Relaxed structures: GaP0.5Sb0.5/AlP on GaAs0.61P0.39(110)

Each layer is strained to the substrate's lattice, and an alloy is one quasirandom cell.

Bulk GaP0.5Sb0.5, strained in its (110) plane (16 Ga, 8 P and 8 Sb atoms), relaxed in r2SCAN+rVV10:
32
Lattice="7.8729 0 0 0 11.134 0 0 0 8.3386" pbc="T T T"
Ga 3.78 0.036 0.874
Ga 0.022 5.439 0.915
Ga 0.116 0.183 1.027
P 1.931 4.067 1.014
P 5.963 4.077 0.985
Ga 3.941 5.284 1.028
P 1.899 9.825 0.964
Sb 5.932 9.773 0.998
Ga 1.951 8.553 2.922
Ga 6.065 2.805 2.953
P 0.061 1.45 3.071
Sb 3.92 1.401 3.106
Ga 1.851 2.925 3.126
Sb 0.044 6.868 3.103
Sb 3.863 6.861 3.067
Ga 5.887 8.387 3.152
Ga 0.023 0.328 5.196
Sb 5.927 4.09 5.228
Ga 3.739 5.442 5.206
Sb 1.928 9.769 5.236
P 1.894 4.057 5.258
Sb 5.962 9.796 5.288
Ga 3.93 0.182 5.423
Ga 0.148 5.584 5.379
P 0.034 1.442 7.327
Ga 1.941 2.808 7.317
Sb 3.905 6.863 7.336
Ga 6.095 8.198 7.307
P 3.89 1.476 7.365
Ga 5.917 2.686 7.431
P 0.086 6.841 7.362
Ga 1.828 8.381 7.452

Bulk AlP, strained in its (110) plane (AlP), relaxed in r2SCAN+rVV10:
{"group": "Imm2", "cell": {"a": 3.822, "b": 3.936, "c": 5.567}, "sites": [["Al", "2a", 0, 0, 0.2519], ["P", "2b", 0, 0.5, 0.4981]]}

A superlattice of the two layers (32 Al, 32 Ga, 48 P and 16 Sb atoms), relaxed in r2SCAN:
128
Lattice="7.8729 0 0 0 11.134 0 0 0 31.965" pbc="T T T"
Ga 3.8 0.05 0.924
P 5.929 4.139 0.939
Ga 3.935 5.443 0.894
Ga 0.007 5.482 0.899
P 1.929 9.801 0.937
P 1.95 4.131 1.008
Sb 5.927 9.756 1.016
Ga 0.119 0.163 1.077
Ga 6.046 2.858 2.917
Ga 1.959 8.579 2.921
Sb 3.865 6.883 3.042
Sb 3.908 1.45 3.12
P 0.059 1.505 3.065
Ga 1.856 2.993 3.126
Sb 0.055 6.887 3.11
Ga 5.892 8.395 3.18
Ga 0.02 0.381 5.19
Sb 5.937 4.115 5.215
Ga 3.746 5.457 5.183
Sb 1.92 9.814 5.224
P 1.893 4.089 5.271
Sb 5.966 9.838 5.294
Ga 3.929 0.219 5.428
Ga 0.15 5.618 5.389
P 0.031 1.476 7.327
Ga 1.944 2.835 7.325
Sb 3.905 6.904 7.305
Ga 6.093 8.246 7.32
P 3.891 1.501 7.376
Ga 5.914 2.72 7.425
P 0.081 6.882 7.367
Ga 1.826 8.419 7.436
Ga 3.784 0.064 9.23
P 5.957 4.119 9.312
Ga 3.938 5.333 9.347
Ga 0.02 5.472 9.255
P 1.9 9.852 9.297
Ga 0.116 0.21 9.358
P 1.933 4.108 9.35
Sb 5.933 9.796 9.374
Ga 6.059 2.844 11.276
Ga 1.952 8.581 11.255
P 0.06 1.496 11.387
Sb 3.859 6.883 11.409
Sb 3.911 1.447 11.451
Ga 1.845 2.976 11.469
Sb 0.054 6.885 11.458
Ga 5.892 8.395 11.53
Ga 0.014 0.374 13.496
P 1.884 4.093 13.618
Sb 5.934 4.112 13.558
Ga 3.75 5.461 13.555
Sb 1.918 9.811 13.556
Sb 5.969 9.832 13.649
Ga 3.933 0.209 13.756
Ga 0.131 5.635 13.761
P 0.016 1.421 15.645
Ga 1.951 2.798 15.647
P 3.91 1.444 15.735
P 0.041 6.917 15.742
Sb 3.929 6.915 15.667
Ga 5.909 2.717 15.762
Ga 1.842 8.401 15.756
Ga 6.066 8.351 15.762
Al 0.006 0.003 17.587
P 1.946 4.123 17.633
Al 0.01 5.512 17.65
P 5.926 9.766 17.646
Al 3.929 11.105 17.601
P 5.934 4.126 17.672
P 1.948 9.775 17.659
Al 3.937 5.406 17.772
P -0.001 1.36 19.542
P 3.941 1.364 19.535
Al 1.96 2.715 19.539
P -0.001 6.948 19.539
Al 1.966 8.313 19.541
Al 5.909 8.322 19.539
Al 5.917 2.722 19.569
P 3.939 6.946 19.574
P 1.971 4.155 21.44
Al 0.002 5.525 21.449
Al 3.938 11.089 21.45
P 5.904 4.159 21.463
Al 3.937 5.532 21.477
P 1.972 9.716 21.46
P 5.904 9.719 21.457
Al 0.002 11.079 21.453
P 0.002 1.37 23.362
P 3.937 1.374 23.358
Al 1.968 2.744 23.358
Al 5.907 2.741 23.37
P 0.003 6.934 23.362
P 3.936 6.936 23.385
Al 1.969 8.306 23.373
Al 5.906 8.302 23.362
P 1.968 4.145 25.28
P 5.907 4.149 25.284
Al 0.002 5.521 25.273
Al 3.936 5.517 25.285
P 1.968 9.725 25.281
P 5.907 9.727 25.258
Al 0.001 11.096 25.282
Al 3.937 11.093 25.269
P 3.94 1.363 27.185
P 7.87 1.36 27.211
Al 1.968 2.724 27.191
Al 5.906 2.736 27.197
P 3.938 6.945 27.181
P 7.872 6.943 27.175
Al 1.968 8.31 27.19
Al 5.906 8.316 27.162
P 1.97 4.152 29.089
P 5.902 4.16 29.1
Al 0.011 5.507 29.067
Al 3.924 5.519 29.076
P 1.971 9.718 29.111
P 5.903 9.716 29.077
Al 0.004 11.083 29.136
Al 3.934 11.091 29.103
Al 5.913 8.193 30.897
P 0.018 1.412 31.025
P 3.917 1.421 30.976
Al 5.911 2.738 31.009
Al 1.961 2.768 31.021
P 0.028 6.905 30.973
P 3.908 6.908 30.99
Al 1.956 8.315 31.026
